Relaxed structures from a DFT study of the reaction Si-C + H2 → Si-H + H-C of one molecule with one Si-C bond in amorphous SiOCN with 11% H (modelled as Si40O40N18C10H14)

They can include metastable forms, forms that only their symmetry keeps from distorting, and reference structures, such as a clean host or a free molecule. Many lattices were held, and may come from another functional. Learned potentials proposed many of the starting structures, and made any amorphous part.

A cell of the film with the gas or its products, at a minimum along the reaction's path (10 C, 16 H, 18 N, 40 O and 40 Si atoms), relaxed in r2SCAN+rVV10:
124
Lattice="11.2097 -0.1051 0.1623 -0.1026 11.5566 -0.0833 0.1609 -0.0828 11.475" pbc="T T T"
O 4.07 5.909 0.04
H 6.3 1.789 0.217
Si 4.463 4.329 0.198
Si 5.191 7.039 0.234
C 6.187 0.708 0.402
O 0.029 1.237 0.39
O 10.32 9.02 0.489
Si 3.501 9.255 0.527
Si 0.583 9.809 0.484
Si 8.274 7.172 0.649
N 1.887 8.708 0.651
H 0.566 6.075 0.797
C 6.734 6.138 0.788
Si 7.954 0.296 0.989
Si 4.383 0.555 0.998
H 1.248 5.84 0.996
H 0.318 3.709 1.101
O 4.539 8.177 1.175
O 8.838 1.645 1.353
O 3.879 10.602 1.371
H 1.723 8.119 1.469
Si 10.424 1.648 1.831
N 4.885 4.22 1.941
N 0.059 3.218 1.952
O 0.542 10.381 2.036
O 8.939 7.137 2.098
O 4.106 1.667 2.215
O 7.813 10.905 2.239
Si 6.184 5.324 2.336
N 7.652 4.607 2.888
Si 8.785 5.908 3.135
N 10.522 0.698 3.245
Si 4.536 2.992 3.15
O 10.172 5.175 3.31
Si 0.02 4.096 3.381
O 5.826 6.448 3.493
Si 10.913 10.668 3.526
O 6.913 8.88 3.604
Si 7.936 10.137 3.657
O 5.992 2.751 3.881
H 0.791 7.919 3.911
N 9.58 9.593 3.918
O 8.459 2.056 3.992
O 1.193 5.031 3.981
Si 7.487 3.349 4.051
Si 6.713 7.484 4.41
Si 9.91 1.594 4.545
H 2.421 2.972 4.579
C 8.454 6.842 4.627
O 10.839 2.916 4.708
C 3.457 3.277 4.782
O 0.604 10.889 4.773
C 0.308 7.686 4.872
Si 9.713 8.192 4.978
O 7.458 11.012 4.969
Si 0.641 5.895 5.307
H 3.866 2.422 5.354
N 7.921 4.032 5.555
H 0.803 8.338 5.608
Si 8.741 5.53 5.831
O 5.915 7.793 5.783
N 9.838 0.592 5.923
O 4.148 5.954 6.06
Si 3.225 4.611 6.227
N 10.404 5.228 6.236
Si 0.122 -0.037 6.262
Si 8.243 0.171 6.352
O 1.782 5.412 6.359
O 9.208 8.64 6.48
O 7.447 1.558 6.692
O 0.868 1.259 6.884
Si 4.886 7.165 6.863
Si 7.813 3.121 7
O 7.986 6.103 7.116
O 0.099 10.4 7.363
O 4.159 8.416 7.603
O 8.287 10.788 7.582
H 3.267 11.304 7.63
O 3.377 3.828 7.689
Si 10.548 4.46 7.768
H 1.63 7.61 7.884
Si 8.665 9.222 7.886
N 9.236 3.364 7.955
O 0.603 3.625 8.011
N 6.607 3.86 7.981
O 5.55 6.34 8.07
Si 6.929 5.537 8.183
Si 0.656 2.029 8.32
O 7.228 8.702 8.496
N 3.194 10.85 8.533
C 1.688 8.29 8.74
Si 3.323 9.168 8.804
Si 0.338 9.543 8.788
O 10.604 5.691 8.864
O 4.815 2.091 9.049
N 2.115 1.697 9.119
Si 3.362 2.892 9.054
C 9.843 8.675 9.241
Si 6.206 2.862 9.317
N 10.462 1.516 9.504
O 7.555 1.909 9.479
Si 9.063 2.593 9.516
C 7.799 6.16 9.623
Si 9.588 6.704 9.609
H 1.546 7.679 9.645
Si 2.537 0.196 9.889
Si 7.084 7.835 9.855
O 5.558 7.683 10.281
C 0.811 10.739 10.255
O 3.787 9.374 10.387
Si 10.723 0.318 10.743
N 6.048 3.882 10.693
C 3.146 3.581 10.801
N 8.859 3.755 10.808
H 2.45 4.43 10.804
H 6.309 0.195 10.861
Si 7.468 4.857 10.917
Si 9.313 9.399 10.898
H 9.713 4.235 11.093
N 9.102 11.094 11.117
O 3.488 0.64 11.185
O 9.738 6.487 11.249
H 2.645 2.747 11.294
N 7.913 8.5 11.281

A cell of the film after the reaction (10 C, 16 H, 18 N, 40 O and 40 Si atoms), relaxed in r2SCAN+rVV10:
124
Lattice="11.2097 -0.1051 0.1623 -0.1026 11.5566 -0.0833 0.1609 -0.0828 11.475" pbc="T T T"
H 2.579 2.722 0.176
Si 4.447 4.401 0.163
Si 5.171 7.085 0.156
O 10.336 9.002 0.375
Si 3.448 9.265 0.42
Si 0.565 9.844 0.379
O 11.176 1.242 0.451
N 1.844 8.712 0.52
Si 4.534 0.398 0.576
Si 8.284 7.196 0.562
C 6.728 6.194 0.705
Si 7.95 0.238 0.825
H 0.169 3.821 1.109
O 4.492 8.21 1.095
O 8.75 1.637 1.223
O 3.795 10.641 1.215
H 1.66 8.065 1.287
O 4.643 1.619 1.625
Si 10.337 1.705 1.741
N 4.963 4.279 1.821
O 0.497 10.424 1.925
O 8.962 7.162 2.003
N 11.163 3.176 2.107
O 7.749 10.945 2.143
Si 6.217 5.372 2.25
Si 4.688 2.826 2.694
N 7.678 4.637 2.798
N 10.456 0.735 3.145
Si 8.806 5.947 3.054
O 10.234 5.288 3.269
H 3.408 2.749 3.389
O 5.784 6.465 3.404
Si 10.855 10.704 3.414
O 6.836 8.929 3.517
Si 11.202 4.026 3.576
Si 7.87 10.182 3.562
O 5.931 2.777 3.758
H 0.641 7.852 3.752
N 9.514 9.636 3.808
O 8.4 2.083 3.909
Si 7.433 3.377 3.953
O 1.159 5 4.154
Si 6.645 7.526 4.313
Si 9.847 1.609 4.462
C 8.381 6.89 4.517
O 10.752 2.932 4.691
O 0.545 10.922 4.662
H 3.524 4.203 4.77
C 0.209 7.734 4.756
Si 9.634 8.242 4.877
O 7.405 11.048 4.888
Si 0.486 5.987 5.333
H 0.765 8.428 5.402
N 7.783 4.073 5.461
H 2.686 2.957 5.707
Si 8.594 5.578 5.728
O 5.82 7.797 5.676
N 9.787 0.614 5.843
C 3.413 3.774 5.764
H 4.377 3.364 6.086
N 10.224 5.265 6.136
Si 11.281 -0.136 6.328
Si 8.189 0.205 6.275
O 3.643 6.488 6.439
O 9.127 8.688 6.372
O 7.372 1.587 6.602
O 1.39 5.723 6.656
O 0.847 1.209 6.852
Si 7.69 3.164 6.909
Si 2.886 5.102 6.892
Si 4.852 7.428 6.912
O 7.848 6.185 6.995
O 0.012 10.382 7.24
O 8.246 10.829 7.512
Si 10.429 4.486 7.645
H 1.722 7.848 7.605
O 4.401 8.796 7.634
H 3.599 -0.058 7.689
O 0.475 3.606 7.767
Si 8.652 9.262 7.802
N 9.101 3.412 7.87
N 6.474 3.935 7.86
O 5.502 6.457 8.015
Si 6.846 5.6 8.095
Si 0.549 2.061 8.219
O 3.026 4.485 8.421
O 7.227 8.74 8.427
N 3.042 11.002 8.363
C 1.752 8.398 8.551
Si 3.327 9.359 8.714
Si 0.335 9.574 8.671
O 10.544 5.664 8.784
O 4.585 2.346 8.981
N 1.961 1.869 9.141
C 9.852 8.671 9.13
Si 6.054 2.977 9.215
Si 3.14 3.11 9.324
N 10.348 1.547 9.395
O 7.392 1.987 9.367
Si 8.936 2.618 9.415
H 1.644 7.656 9.355
C 7.761 6.184 9.525
Si 9.558 6.707 9.516
Si 2.45 0.31 9.745
Si 7.077 7.868 9.778
C 0.788 10.801 10.149
O 5.556 7.771 10.231
O 3.767 9.464 10.295
H 6.571 0.36 10.435
Si 10.702 0.375 10.646
N 5.975 3.962 10.602
N 8.774 3.761 10.726
Si 7.419 4.897 10.828
Si 9.345 9.391 10.783
O 3.535 0.657 10.934
H 9.645 4.225 10.988
N 9.153 11.077 11.021
C 3.06 3.534 11.12
O 9.719 6.478 11.151
N 7.937 8.52 11.187
H 6.365 10.442 11.248
H 2.311 4.325 11.255
O 4.202 5.883 11.408
C 6.434 -0.016 11.453

A cell of the film with the gas or its products, at a minimum along the reaction's path (10 C, 16 H, 18 N, 40 O and 40 Si atoms), relaxed in r2SCAN+rVV10:
124
Lattice="11.2097 -0.1051 0.1623 -0.1026 11.5566 -0.0833 0.1609 -0.0828 11.475" pbc="T T T"
H 6.189 1.846 0.118
Si 4.357 4.388 0.092
Si 5.082 7.097 0.122
C 6.082 0.765 0.305
O 11.138 1.189 0.449
O 10.204 9.086 0.393
Si 3.382 9.303 0.427
Si 0.471 9.862 0.386
Si 8.157 7.239 0.543
N 1.769 8.749 0.561
C 6.622 6.197 0.68
Si 7.851 0.359 0.89
Si 4.275 0.609 0.897
H 0.228 3.758 0.981
O 4.426 8.228 1.069
O 8.739 1.707 1.252
O 3.763 10.655 1.265
H 1.611 8.184 1.398
Si 10.327 1.71 1.726
N 4.777 4.284 1.836
O 0.436 10.443 1.936
N 11.178 3.174 2.002
O 8.794 7.228 2.002
O 3.999 1.725 2.112
O 7.712 10.966 2.14
Si 6.081 5.385 2.231
N 7.552 4.671 2.785
Si 4.426 3.054 3.045
Si 8.684 5.979 3.022
N 10.422 0.766 3.144
O 10.093 5.272 3.127
Si 11.117 4.069 3.421
O 5.725 6.509 3.39
Si 10.808 10.733 3.426
O 6.81 8.94 3.51
Si 7.832 10.198 3.558
H 3.431 8.194 3.734
O 5.88 2.824 3.779
H 0.682 7.977 3.81
N 9.477 9.657 3.821
O 8.334 2.106 3.887
Si 7.379 3.412 3.947
O 1.081 5.095 3.881
H 3.087 8.79 4.024
Si 6.615 7.541 4.311
Si 9.793 1.662 4.436
H 2.306 3.036 4.47
C 8.359 6.898 4.525
O 10.695 3.005 4.583
C 3.344 3.336 4.675
O 0.501 10.954 4.673
C 0.202 7.749 4.772
Si 9.61 8.254 4.879
O 7.353 11.073 4.87
H 3.749 2.477 5.244
Si 0.537 5.959 5.208
N 7.82 4.09 5.45
H 0.703 8.403 5.502
Si 8.637 5.59 5.731
O 5.819 7.842 5.686
N 9.732 0.662 5.817
O 4.045 6.007 5.955
Si 3.119 4.667 6.124
N 10.299 5.289 6.135
Si 8.139 0.235 6.25
Si 11.225 -0.073 6.322
O 1.678 5.472 6.259
O 9.103 8.698 6.38
O 7.342 1.619 6.591
O 0.76 1.329 6.779
Si 4.78 7.219 6.759
Si 7.709 3.182 6.898
O 7.878 6.162 7.013
O 11.198 10.366 7.426
O 4.051 8.471 7.497
O 8.187 10.851 7.479
H 3.157 11.358 7.529
O 3.27 3.883 7.585
Si 10.442 4.522 7.669
H 1.515 7.674 7.764
Si 8.559 9.283 7.784
N 9.131 3.424 7.852
O 0.498 3.689 7.917
N 6.501 3.918 7.878
O 5.441 6.396 7.969
Si 6.822 5.596 8.081
Si 0.55 2.091 8.22
O 7.12 8.763 8.387
N 3.088 10.905 8.432
C 1.574 8.348 8.625
Si 3.21 9.221 8.698
Si 0.228 9.604 8.684
O 10.494 5.753 8.764
O 4.707 2.15 8.948
N 2.008 1.753 9.018
Si 3.254 2.95 8.954
C 9.735 8.737 9.141
Si 6.099 2.92 9.213
N 10.357 1.576 9.404
O 7.449 1.968 9.379
Si 8.957 2.652 9.414
C 7.691 6.222 9.519
Si 9.48 6.765 9.514
H 1.431 7.731 9.525
Si 6.975 7.898 9.747
Si 2.431 0.251 9.788
O 5.45 7.751 10.174
C 0.705 10.793 10.155
O 3.658 9.419 10.286
Si 10.618 0.376 10.641
N 5.942 3.937 10.589
C 3.036 3.639 10.702
N 8.75 3.815 10.706
H 2.338 4.487 10.71
H 6.207 0.251 10.764
Si 7.359 4.917 10.812
Si 9.202 9.462 10.796
H 9.603 4.296 10.993
N 8.995 11.157 11.015
O 3.384 0.698 11.082
H 2.538 2.802 11.194
O 9.626 6.549 11.155
N 7.799 8.566 11.172
O 4.125 5.884 11.396

A cell of the film with the gas or its products, at a minimum along the reaction's path (10 C, 16 H, 18 N, 40 O and 40 Si atoms), relaxed in r2SCAN+rVV10:
124
Lattice="11.2097 -0.1051 0.1623 -0.1026 11.5566 -0.0833 0.1609 -0.0828 11.475" pbc="T T T"
O 4.034 6.026 0.023
H 6.232 1.788 0.187
Si 4.39 4.432 0.151
Si 5.183 7.133 0.227
C 6.115 0.702 0.348
O 0.036 1.091 0.329
O 10.422 9.138 0.499
Si 8.261 7.213 0.629
Si 3.407 9.222 0.562
H 1.25 10.752 0.645
C 6.697 6.205 0.774
Si 7.907 0.283 0.936
Si 4.266 0.574 0.895
N 1.919 8.425 0.898
H 0.374 3.569 0.994
Si 0.642 9.504 1.083
O 4.583 8.275 1.186
O 8.838 1.619 1.265
H 1.971 7.5 1.312
O 3.716 10.642 1.309
Si 10.426 1.553 1.745
N 0.068 3.133 1.861
N 4.795 4.28 1.884
O 4.007 1.716 2.099
O 8.929 7.175 2.075
O 7.753 10.911 2.21
Si 6.098 5.368 2.301
O 0.426 9.734 2.65
N 7.551 4.633 2.838
Si 4.45 3.021 3.06
O 10.074 5.107 3.131
Si 8.716 5.912 3.072
N 10.465 0.593 3.16
Si 11.162 3.965 3.419
O 5.714 6.468 3.469
O 6.782 8.899 3.579
Si 7.769 10.179 3.664
Si 10.757 10.606 3.711
O 8.381 2.071 3.846
O 5.904 2.745 3.782
O 1.076 5.052 3.88
H 0.641 7.997 3.935
Si 7.395 3.35 3.972
N 9.365 9.646 4.093
Si 9.814 1.584 4.41
Si 6.617 7.493 4.378
H 2.35 3.036 4.519
O 10.766 2.887 4.576
C 8.354 6.823 4.57
C 3.391 3.337 4.706
O 0.533 11.044 4.822
C 0.165 7.696 4.873
O 7.242 11.112 4.919
Si 9.561 8.178 5.025
Si 0.528 5.902 5.22
H 3.8 2.49 5.289
N 7.818 4.008 5.492
H 0.663 8.304 5.644
N 9.678 0.661 5.827
Si 8.631 5.51 5.769
O 5.875 7.821 5.777
O 4.067 6.045 6.007
Si 3.161 4.692 6.136
N 10.3 5.203 6.143
O 1.697 5.445 6.249
Si 8.094 0.227 6.289
Si 11.145 -0.042 6.407
O 9.025 8.516 6.536
O 7.308 1.598 6.694
Si 4.825 7.214 6.848
O 0.666 1.29 6.955
Si 7.711 3.157 6.971
O 7.9 6.085 7.063
O 11.005 10.236 7.301
O 8.209 10.822 7.491
O 3.348 3.953 7.611
O 4.119 8.461 7.6
Si 10.446 4.514 7.703
H 3.724 11.313 7.663
H 1.594 7.676 7.759
N 9.137 3.423 7.922
Si 8.583 9.274 7.882
O 0.527 3.726 7.955
N 6.53 3.918 7.962
O 5.467 6.379 8.061
Si 6.855 5.593 8.168
Si 0.568 2.15 8.328
O 7.147 8.819 8.527
N 3.272 10.899 8.469
C 1.597 8.386 8.592
Si 0.222 9.61 8.556
O 10.516 5.765 8.769
Si 3.249 9.215 8.774
N 2.097 1.85 8.997
O 4.738 2.185 9.023
Si 3.316 3.043 8.979
C 9.801 8.715 9.219
Si 6.136 2.937 9.302
N 10.389 1.695 9.54
O 7.482 1.986 9.483
Si 8.974 2.706 9.509
H 1.394 7.795 9.5
C 7.74 6.246 9.593
Si 9.535 6.769 9.566
Si 2.511 0.327 9.671
C 0.704 10.979 9.712
Si 7.065 7.933 9.869
O 5.538 7.812 10.292
O 3.556 9.305 10.407
Si 10.649 0.376 10.621
H 0.92 10.388 10.604
C 3.075 3.712 10.735
N 5.975 3.973 10.662
H 6.259 0.215 10.795
N 8.773 3.85 10.803
H 2.363 4.547 10.758
Si 7.394 4.945 10.89
Si 9.375 9.427 10.901
N 9.066 11.106 11.042
O 3.389 0.675 11.065
H 9.629 4.31 11.111
H 2.596 2.848 11.2
O 9.722 6.546 11.207
N 7.943 8.559 11.29

A cell of the film after the reaction (10 C, 16 H, 18 N, 40 O and 40 Si atoms), relaxed in r2SCAN+rVV10:
124
Lattice="11.2097 -0.1051 0.1623 -0.1026 11.5566 -0.0833 0.1609 -0.0828 11.475" pbc="T T T"
O 4.033 6.03 0.032
H 6.229 1.785 0.185
Si 4.388 4.435 0.153
Si 5.184 7.135 0.229
C 6.112 0.699 0.346
O 0.035 1.081 0.334
O 10.421 9.134 0.5
Si 8.261 7.212 0.628
Si 3.406 9.22 0.562
H 1.258 10.739 0.628
C 6.697 6.205 0.775
Si 7.905 0.282 0.934
Si 4.263 0.574 0.894
N 1.921 8.416 0.9
H 0.369 3.569 0.994
Si 0.645 9.498 1.079
O 4.589 8.281 1.186
O 8.836 1.618 1.263
H 1.976 7.49 1.309
O 3.707 10.643 1.307
Si 10.424 1.55 1.746
N 0.064 3.132 1.861
N 4.795 4.279 1.884
O 4.006 1.716 2.099
O 8.928 7.174 2.075
O 7.751 10.911 2.209
Si 6.097 5.367 2.301
O 0.436 9.748 2.644
N 7.55 4.632 2.839
Si 4.448 3.02 3.061
O 10.073 5.108 3.131
Si 8.715 5.911 3.072
N 10.462 0.595 3.162
Si 11.158 3.963 3.419
O 5.712 6.468 3.468
O 6.784 8.898 3.576
Si 7.771 10.178 3.662
Si 10.759 10.607 3.71
O 8.375 2.067 3.848
O 5.902 2.746 3.784
O 1.075 5.048 3.88
H 0.64 7.994 3.928
Si 7.392 3.35 3.973
N 9.368 9.644 4.085
Si 9.81 1.583 4.412
Si 6.616 7.494 4.376
H 2.349 3.038 4.521
O 10.759 2.888 4.577
C 8.353 6.823 4.57
C 3.39 3.338 4.707
O 0.531 11.044 4.823
C 0.165 7.695 4.867
O 7.243 11.106 4.922
Si 9.562 8.178 5.022
Si 0.527 5.902 5.218
H 3.799 2.492 5.291
N 7.818 4.008 5.492
H 0.665 8.305 5.636
N 9.675 0.66 5.828
Si 8.631 5.51 5.768
O 5.875 7.824 5.776
O 4.065 6.05 6.006
Si 3.161 4.696 6.136
N 10.299 5.204 6.142
O 1.697 5.448 6.247
Si 8.093 0.225 6.291
Si 11.144 -0.041 6.408
O 9.027 8.521 6.532
O 7.306 1.597 6.695
Si 4.826 7.217 6.848
O 0.662 1.293 6.956
Si 7.711 3.156 6.972
O 7.901 6.086 7.063
O 11.001 10.239 7.302
O 8.206 10.822 7.495
O 3.347 3.959 7.612
O 4.122 8.464 7.603
Si 10.445 4.515 7.703
H 3.826 11.317 7.732
H 1.595 7.681 7.753
N 9.137 3.423 7.923
Si 8.584 9.273 7.881
O 0.527 3.728 7.955
N 6.529 3.919 7.961
O 5.468 6.379 8.058
Si 6.856 5.593 8.167
Si 0.567 2.152 8.33
O 7.148 8.815 8.524
N 3.258 10.899 8.46
C 1.596 8.388 8.589
Si 0.221 9.611 8.554
O 10.516 5.766 8.769
Si 3.246 9.215 8.775
N 2.094 1.855 8.999
O 4.736 2.187 9.021
Si 3.314 3.047 8.978
C 9.801 8.713 9.219
Si 6.134 2.939 9.302
N 10.389 1.698 9.545
O 7.48 1.989 9.484
Si 8.973 2.708 9.511
H 1.393 7.793 9.494
C 7.74 6.244 9.592
Si 9.535 6.769 9.566
Si 2.508 0.33 9.668
C 0.704 10.98 9.709
Si 7.065 7.93 9.868
O 5.539 7.807 10.29
O 3.557 9.296 10.407
Si 10.648 0.376 10.622
H 0.921 10.39 10.602
C 3.075 3.716 10.735
N 5.972 3.976 10.66
H 6.256 0.212 10.794
N 8.77 3.849 10.806
H 2.361 4.55 10.757
Si 7.393 4.946 10.891
Si 9.375 9.425 10.901
N 9.066 11.104 11.041
O 3.389 0.678 11.062
H 9.627 4.309 11.116
H 2.595 2.851 11.199
O 9.722 6.545 11.207
N 7.943 8.557 11.289

A cell of the film with the gas or its products, at a minimum along the reaction's path (10 C, 16 H, 18 N, 40 O and 40 Si atoms), relaxed in r2SCAN+rVV10:
124
Lattice="11.2097 -0.1051 0.1623 -0.1026 11.5566 -0.0833 0.1609 -0.0828 11.475" pbc="T T T"
H 6.239 1.864 0.197
Si 4.411 4.411 0.175
Si 5.134 7.121 0.205
C 6.133 0.783 0.386
O 11.191 1.211 0.53
O 10.256 9.111 0.474
Si 3.432 9.325 0.506
Si 0.524 9.886 0.465
Si 8.21 7.263 0.624
N 1.819 8.77 0.634
C 6.676 6.22 0.762
Si 7.904 0.381 0.97
Si 4.325 0.63 0.979
H 0.278 3.783 1.061
O 4.476 8.251 1.151
O 8.79 1.73 1.332
O 3.807 10.678 1.347
H 1.656 8.188 1.457
Si 10.378 1.733 1.806
N 0.018 3.304 1.919
N 4.832 4.306 1.918
O 0.492 10.466 2.016
O 8.848 7.252 2.083
O 4.05 1.749 2.191
O 7.769 10.988 2.22
Si 6.135 5.407 2.313
N 7.607 4.694 2.865
Si 4.479 3.075 3.126
Si 8.738 6.003 3.103
N 10.476 0.789 3.224
O 10.148 5.298 3.21
Si 11.171 4.092 3.501
O 5.781 6.53 3.472
Si 10.864 10.757 3.506
O 6.863 8.964 3.592
Si 7.888 10.22 3.638
O 5.935 2.844 3.858
H 0.753 8.011 3.905
N 9.533 9.68 3.902
O 8.389 2.128 3.967
Si 7.433 3.434 4.027
O 1.135 5.117 3.961
Si 6.668 7.564 4.391
Si 9.848 1.685 4.516
H 2.362 3.056 4.553
C 8.413 6.922 4.606
O 10.75 3.028 4.663
H 3.802 11.23 4.723
C 3.4 3.356 4.758
O 0.556 10.98 4.753
C 0.263 7.772 4.86
O 7.406 11.097 4.95
H 4.526 11.195 4.903
Si 9.667 8.277 4.96
H 3.807 2.499 5.327
Si 0.592 5.979 5.29
N 7.873 4.112 5.531
H 0.753 8.419 5.603
Si 8.69 5.612 5.811
O 5.87 7.867 5.766
N 9.785 0.685 5.897
O 4.097 6.032 6.037
Si 3.174 4.689 6.205
N 10.352 5.311 6.216
Si 8.193 0.258 6.33
O 1.731 5.491 6.34
Si 11.279 -0.048 6.402
O 9.158 8.721 6.46
O 7.391 1.641 6.672
Si 4.835 7.242 6.842
O 0.812 1.355 6.859
Si 7.761 3.203 6.978
O 7.932 6.184 7.094
O 0.041 10.495 7.344
O 4.106 8.494 7.579
O 8.239 10.873 7.558
H 3.242 11.387 7.612
O 3.325 3.908 7.668
Si 10.495 4.545 7.75
H 1.569 7.699 7.843
N 9.184 3.446 7.933
Si 8.613 9.306 7.864
O 0.551 3.714 7.999
N 6.555 3.941 7.959
O 5.496 6.419 8.051
Si 6.876 5.618 8.162
Si 0.604 2.116 8.301
O 7.173 8.786 8.468
N 3.142 10.929 8.51
C 1.628 8.373 8.704
O 10.546 5.777 8.844
Si 3.265 9.246 8.777
Si 0.282 9.628 8.764
O 4.761 2.173 9.03
Si 3.308 2.973 9.035
N 2.063 1.777 9.097
C 9.789 8.761 9.221
Si 6.153 2.943 9.295
N 10.411 1.6 9.484
O 7.503 1.991 9.461
Si 9.011 2.676 9.495
C 7.744 6.245 9.601
Si 9.533 6.789 9.595
H 1.484 7.756 9.604
Si 7.027 7.921 9.828
Si 2.486 0.275 9.866
C 0.759 10.817 10.234
O 5.502 7.774 10.257
O 3.712 9.444 10.366
Si 10.672 0.399 10.721
N 5.996 3.96 10.671
H 6.257 0.268 10.847
C 3.09 3.661 10.784
N 8.804 3.839 10.786
H 2.393 4.509 10.791
Si 7.412 4.941 10.894
Si 9.255 9.486 10.876
H 9.657 4.321 11.072
N 9.048 11.181 11.094
O 3.438 0.721 11.161
O 9.68 6.574 11.236
H 2.592 2.824 11.275
N 7.852 8.589 11.253
O 4.179 5.906 11.478

A cell of the film with the gas or its products, at a minimum along the reaction's path (10 C, 16 H, 18 N, 40 O and 40 Si atoms), relaxed in r2SCAN+rVV10:
124
Lattice="11.2097 -0.1051 0.1623 -0.1026 11.5566 -0.0833 0.1609 -0.0828 11.475" pbc="T T T"
H 2.6 2.724 0.217
Si 5.192 7.084 0.242
Si 4.478 4.394 0.25
O -0.006 1.369 0.382
O 10.365 9.01 0.456
Si 3.477 9.273 0.502
Si 0.591 9.857 0.465
Si 4.589 0.407 0.642
Si 8.298 7.208 0.65
N 1.871 8.732 0.624
C 6.748 6.197 0.793
Si 7.977 0.246 0.899
H 0.118 3.881 1.203
O 4.51 8.208 1.181
O 8.767 1.65 1.3
O 3.843 10.651 1.287
H 1.692 8.103 1.407
O 4.757 1.638 1.672
Si 10.349 1.729 1.826
N 4.971 4.281 1.917
O 0.513 10.448 2.008
O 8.972 7.185 2.093
N 11.149 3.213 2.195
O 7.77 10.962 2.224
Si 6.23 5.374 2.339
Si 4.704 2.815 2.796
H 2.346 2.298 2.9
N 7.703 4.653 2.888
Si 8.823 5.967 3.144
N 10.483 0.763 3.231
O 10.261 5.328 3.36
O 5.81 6.479 3.487
Si 10.874 10.727 3.498
C 3.107 2.55 3.649
O 6.86 8.943 3.599
Si 7.889 10.2 3.644
Si 11.211 4.055 3.671
H 0.667 7.882 3.848
O 5.952 2.811 3.864
N 9.534 9.658 3.893
O 8.416 2.094 3.994
Si 7.457 3.395 4.046
H 2.767 3.411 4.219
H 3.191 1.693 4.328
O 1.172 5.025 4.258
Si 6.671 7.539 4.394
Si 9.865 1.63 4.549
C 8.407 6.908 4.609
O 0.568 10.941 4.744
O 10.758 2.961 4.784
C 0.232 7.766 4.851
Si 9.654 8.266 4.964
O 7.422 11.064 4.971
Si 0.512 6.024 5.432
H 0.781 8.464 5.497
N 7.828 4.087 5.552
Si 8.625 5.598 5.823
O 5.852 7.811 5.761
N 9.807 0.626 5.925
H 3.105 3.922 6
Si 0.093 -0.013 6.248
N 10.258 5.297 6.243
Si 8.208 0.218 6.358
O 3.793 6.309 6.391
O 9.146 8.71 6.46
O 7.399 1.603 6.69
O 1.452 5.783 6.742
O 0.868 1.234 6.921
Si 2.901 5.042 6.911
Si 7.724 3.176 6.996
Si 4.87 7.367 6.958
O 7.864 6.198 7.084
O 0.039 10.403 7.327
O 8.257 10.843 7.597
Si 10.459 4.5 7.743
H 1.687 7.794 7.749
O 4.327 8.707 7.668
H 3.491 11.454 7.655
O 0.518 3.631 7.859
Si 8.661 9.276 7.888
N 9.139 3.42 7.958
N 6.509 3.939 7.953
O 5.521 6.463 8.115
Si 6.868 5.607 8.188
Si 0.59 2.076 8.297
O 3.118 4.42 8.417
N 3.075 10.97 8.441
O 7.236 8.754 8.514
C 1.734 8.385 8.669
Si 3.325 9.32 8.791
Si 0.345 9.589 8.759
O 10.574 5.675 8.886
O 4.649 2.311 9.069
N 2.011 1.853 9.2
C 9.864 8.686 9.214
Si 6.104 2.971 9.307
Si 3.204 3.079 9.378
N 10.395 1.565 9.483
O 7.443 1.989 9.46
Si 8.98 2.63 9.506
H 1.612 7.684 9.507
C 7.786 6.195 9.614
Si 9.58 6.721 9.607
Si 2.49 0.296 9.819
Si 7.098 7.879 9.865
C 0.819 10.811 10.237
O 5.579 7.778 10.321
O 3.78 9.445 10.369
H 6.618 0.321 10.486
Si 10.742 0.39 10.736
N 6.012 3.957 10.692
N 8.813 3.778 10.811
Si 7.448 4.903 10.917
Si 9.369 9.402 10.87
O 3.574 0.654 11.008
H 9.68 4.256 11.062
N 9.193 11.09 11.107
C 3.097 3.534 11.167
O 9.738 6.494 11.243
H 2.345 4.325 11.286
N 7.958 8.533 11.274
H 6.407 10.423 11.333
C 6.476 -0.034 11.511
O 4.231 5.877 11.484
